Relaxed structures: I4/mmm Ba4As2O(001) on I41/a SrMoO4(001)

1 cell of Ba4As2O(001) on 1 of SrMoO4(001), with [100] along [100]; the film is strained by +5.0% and +5.0% in the plane and −2.6% along its normal. The learned potential PET-MAD placed the film on the substrate, for up to three pairs of terminations. DFT then relaxed up to 6 Å on each side of the interface, with the rest of the substrate held and the rest of the film rigid, and the same atoms of each slab alone.

The interface (6 As, 12 Ba, 7 Mo, 31 O and 7 Sr atoms), relaxed in r2SCAN+rVV10:
63
Lattice="5.3917 0 0 0 5.3917 0 0 0 57.6" pbc="T T F"
O 4.553 1.185 6.532
O 0.833 4.214 6.529
Mo 5.388 0.002 7.519
Sr 2.691 2.696 7.499
O 1.288 0.849 8.44
O 4.1 4.542 8.439
O 4.12 1.903 9.457
O 1.27 3.488 9.459
Sr 2.694 0 10.425
Mo 5.391 2.695 10.416
O 0.76 1.437 11.405
O 4.63 3.954 11.404
O 3.457 1.424 12.426
O 1.934 3.968 12.426
Sr 0 0 13.406
Mo 2.696 2.696 13.406
O 1.424 1.934 14.386
O 3.968 3.457 14.386
O 3.968 0.761 15.399
O 1.424 4.63 15.399
Mo 2.696 0 16.379
Sr 0 2.696 16.379
O 1.934 1.272 17.359
O 3.457 4.12 17.359
O 4.63 1.272 18.372
O 0.761 4.12 18.372
Mo 0 0 19.352
Sr 2.696 2.696 19.352
O 1.272 0.761 20.332
O 4.12 4.63 20.332
O 4.167 1.92 21.371
O 1.223 3.472 21.37
Sr 2.696 0 22.296
Mo 0 2.696 22.389
O 0.859 1.473 23.366
O 4.53 3.916 23.368
O 3.586 1.362 24.212
O 1.801 4.026 24.205
Mo 2.693 2.696 25.009
Sr 5.391 5.39 25.487
O 1.564 1.937 26.131
O 3.817 3.458 26.133
Ba 2.681 2.707 28.469
As 0.016 5.377 28.958
Ba 0.002 2.687 31.248
O 2.698 2.691 31.238
Ba 2.701 5.388 31.242
As 0.004 5.386 33.483
Ba 2.7 2.691 34.159
Ba 0.004 5.386 36.71
As 2.7 2.689 37.387
Ba 0.003 2.691 39.633
O 0.003 5.386 39.635
Ba 2.7 5.383 39.635
As 2.7 2.69 41.883
Ba 0.004 5.386 42.558
Ba 2.7 2.69 45.109
As 0.004 5.384 45.786
Ba 0.004 2.69 48.169
Ba 2.696 5.39 48.167
O 2.703 2.693 48.469
As 0.003 5.372 50.319
Ba 2.707 2.713 51

The strained slab of I4/mmm Ba4As2O(001) alone (6 As, 12 Ba and 3 O atoms), relaxed in r2SCAN+rVV10:
21
Lattice="5.3917 0 0 0 5.3917 0 0 0 35.84" pbc="T T F"
Ba 2.706 2.71 6.604
As 5.389 5.372 7.253
O 2.7 2.691 9.135
Ba 0.002 2.687 9.401
Ba 2.695 5.388 9.402
As 0.004 5.383 11.772
Ba 2.699 2.688 12.448
Ba 0.004 5.384 14.998
As 2.7 2.687 15.675
Ba 0.003 2.688 17.922
O 0.003 5.384 17.923
Ba 2.699 5.381 17.923
As 2.7 2.688 20.171
Ba 0.004 5.384 20.847
Ba 2.7 2.688 23.397
As 0.004 5.382 24.074
Ba 0.004 2.688 26.457
Ba 2.696 5.388 26.455
O 2.702 2.691 26.758
As 0.002 5.37 28.608
Ba 2.707 2.71 29.288
